Relaxed structures: R-3m Sb(0001) on P-3m1 MgBr2(0001)

7 cells of Sb(0001) on 9 of MgBr2(0001), with [1-540] along [11-20]; the film is strained by +0.1% and +0.1% in the plane and −0.1% along its normal. The learned potential PET-MAD placed the film on the substrate, for up to three pairs of terminations. DFT then relaxed up to 6 Å on each side of the interface, with the rest of the substrate held and the rest of the film rigid, and the same atoms of each slab alone.

The interface (Br54Mg27Sb56), relaxed in r2SCAN+rVV10:
137
Lattice="11.4709 0 0 -5.7354 9.9341 0 0 0 46.08" pbc="T T F"
Br 1.914 1.105 7.115
Br 5.737 1.105 7.115
Br 9.561 1.105 7.115
Br 0.002 4.416 7.115
Br 3.826 4.416 7.115
Br 7.649 4.416 7.115
Br -1.91 7.728 7.115
Br 1.914 7.728 7.115
Br 5.737 7.728 7.115
Mg 0 0.002 8.618
Mg 3.824 0.002 8.618
Mg 7.648 0.002 8.618
Mg -1.912 3.314 8.618
Mg 1.912 3.314 8.618
Mg 5.736 3.314 8.618
Mg -3.823 6.625 8.618
Mg 0 6.625 8.618
Mg 3.824 6.625 8.618
Br 0.003 2.209 10.113
Br 3.826 2.209 10.113
Br 7.65 2.209 10.113
Br -1.909 5.52 10.113
Br 1.914 5.52 10.113
Br 5.738 5.52 10.113
Br -3.821 8.832 10.113
Br 0.002 8.832 10.113
Br 3.826 8.832 10.113
Br 1.912 1.104 13.373
Br 5.735 1.104 13.373
Br 9.559 1.104 13.373
Br 0 4.415 13.373
Br 3.824 4.415 13.373
Br 7.647 4.415 13.373
Br -1.912 7.726 13.373
Br 1.912 7.726 13.373
Br 5.735 7.726 13.373
Mg 0 0 14.87
Mg 3.824 0 14.87
Mg 7.647 0 14.87
Mg -1.912 3.311 14.87
Mg 1.912 3.311 14.87
Mg 5.735 3.311 14.87
Mg -3.824 6.623 14.87
Mg 0 6.623 14.87
Mg 3.824 6.623 14.87
Br 0 2.208 16.368
Br 3.824 2.208 16.368
Br 7.647 2.208 16.368
Br -1.912 5.519 16.368
Br 1.912 5.519 16.368
Br 5.735 5.519 16.368
Br -3.824 8.83 16.368
Br 0 8.83 16.368
Br 3.824 8.83 16.368
Br 3.811 4.398 19.545
Br 1.899 7.749 19.545
Br 5.757 7.73 19.548
Br 1.913 1.102 19.581
Br 5.728 1.106 19.581
Br 9.564 1.121 19.581
Br -0.02 4.417 19.58
Br 7.654 4.404 19.581
Br -1.914 7.735 19.581
Mg 3.822 6.625 21
Mg 0.013 0.003 21.068
Mg 3.821 0.003 21.097
Mg 7.657 0.009 21.068
Mg -1.915 3.315 21.11
Mg 1.897 3.321 21.066
Mg 5.725 3.301 21.067
Mg -0.009 6.639 21.064
Mg 7.645 6.612 21.07
Br 5.703 5.501 22.523
Br 1.909 5.558 22.52
Br 3.853 8.814 22.523
Br 0.004 2.211 22.593
Br 3.793 2.221 22.578
Br 7.64 2.204 22.593
Br -1.915 5.53 22.593
Br -3.821 8.805 22.581
Br 0.021 8.851 22.578
Sb 1.355 0.514 26.143
Sb 5.448 1.923 26.144
Sb -1.929 3.348 26.118
Sb -1.117 7.606 26.143
Sb 2.182 4.746 26.163
Sb 6.275 6.211 26.16
Sb 2.959 9.024 26.158
Sb 10.357 0.989 27.644
Sb 7.091 3.823 27.646
Sb -0.296 5.232 27.646
Sb 2.995 2.39 27.672
Sb 3.805 6.662 27.666
Sb -3.562 8.091 27.672
Sb 0.514 9.495 27.671
Sb 7.896 1.444 29.949
Sb 0.521 2.861 29.948
Sb 4.62 4.281 29.95
Sb -2.753 5.699 29.949
Sb 1.341 7.119 29.95
Sb 5.438 8.539 29.95
Sb 3.8 0.024 29.952
Sb 1.34 0.497 31.452
Sb 5.437 1.917 31.452
Sb 9.534 3.336 31.452
Sb 2.16 4.755 31.452
Sb 6.256 6.174 31.452
Sb -1.118 7.593 31.452
Sb 2.979 9.012 31.452
Sb 10.353 0.97 33.711
Sb 2.979 2.389 33.711
Sb 7.076 3.809 33.711
Sb -0.298 5.228 33.711
Sb 3.798 6.647 33.711
Sb -3.576 8.066 33.711
Sb 0.521 9.485 33.711
Sb 3.798 0.031 35.199
Sb 7.895 1.45 35.199
Sb 0.521 2.869 35.199
Sb 4.617 4.288 35.199
Sb -2.757 5.707 35.199
Sb 1.34 7.127 35.199
Sb 5.437 8.546 35.199
Sb 1.339 0.502 37.515
Sb 5.436 1.921 37.515
Sb 9.533 3.34 37.515
Sb 2.159 4.759 37.515
Sb 6.255 6.178 37.515
Sb -1.119 7.597 37.515
Sb 2.978 9.017 37.515
Sb 10.351 0.973 39.014
Sb 2.977 2.392 39.014
Sb 7.074 3.811 39.014
Sb -0.301 5.231 39.014
Sb 3.796 6.65 39.014
Sb -3.578 8.069 39.014
Sb 0.519 9.488 39.014

The strained slab of R-3m Sb(0001) alone (Sb56), relaxed in r2SCAN+rVV10:
56
Lattice="11.4709 0 0 -5.7354 9.9341 0 0 0 25.92" pbc="T T F"
Sb 1.349 0.51 6.512
Sb 5.446 1.929 6.513
Sb -1.928 3.348 6.513
Sb 2.168 4.767 6.514
Sb 6.264 6.187 6.515
Sb -1.109 7.606 6.513
Sb 2.987 9.025 6.512
Sb 10.361 0.983 8.03
Sb 2.987 2.402 8.03
Sb 7.084 3.821 8.03
Sb -0.291 5.241 8.03
Sb 3.805 6.661 8.031
Sb -3.568 8.08 8.03
Sb 0.529 9.498 8.03
Sb 3.803 0.028 10.333
Sb 7.899 1.447 10.333
Sb 0.525 2.866 10.332
Sb 4.622 4.285 10.333
Sb -2.752 5.705 10.333
Sb 1.345 7.124 10.333
Sb 5.441 8.543 10.333
Sb 1.344 0.503 11.836
Sb 5.441 1.922 11.836
Sb 9.537 3.341 11.836
Sb 2.163 4.76 11.836
Sb 6.26 6.179 11.836
Sb -1.114 7.598 11.836
Sb 2.983 9.018 11.836
Sb 10.357 0.976 14.095
Sb 2.983 2.395 14.095
Sb 7.079 3.814 14.095
Sb -0.295 5.233 14.095
Sb 3.802 6.652 14.095
Sb -3.572 8.071 14.095
Sb 0.524 9.491 14.095
Sb 3.802 0.036 15.583
Sb 7.898 1.455 15.583
Sb 0.524 2.874 15.583
Sb 4.621 4.293 15.583
Sb -2.753 5.713 15.583
Sb 1.344 7.132 15.583
Sb 5.44 8.551 15.583
Sb 1.343 0.507 17.899
Sb 5.44 1.926 17.899
Sb 9.536 3.345 17.899
Sb 2.162 4.764 17.899
Sb 6.259 6.184 17.899
Sb -1.115 7.603 17.899
Sb 2.981 9.022 17.899
Sb 10.354 0.978 19.398
Sb 2.98 2.397 19.398
Sb 7.077 3.817 19.398
Sb -0.297 5.236 19.398
Sb 3.8 6.655 19.398
Sb -3.575 8.074 19.398
Sb 0.522 9.493 19.398
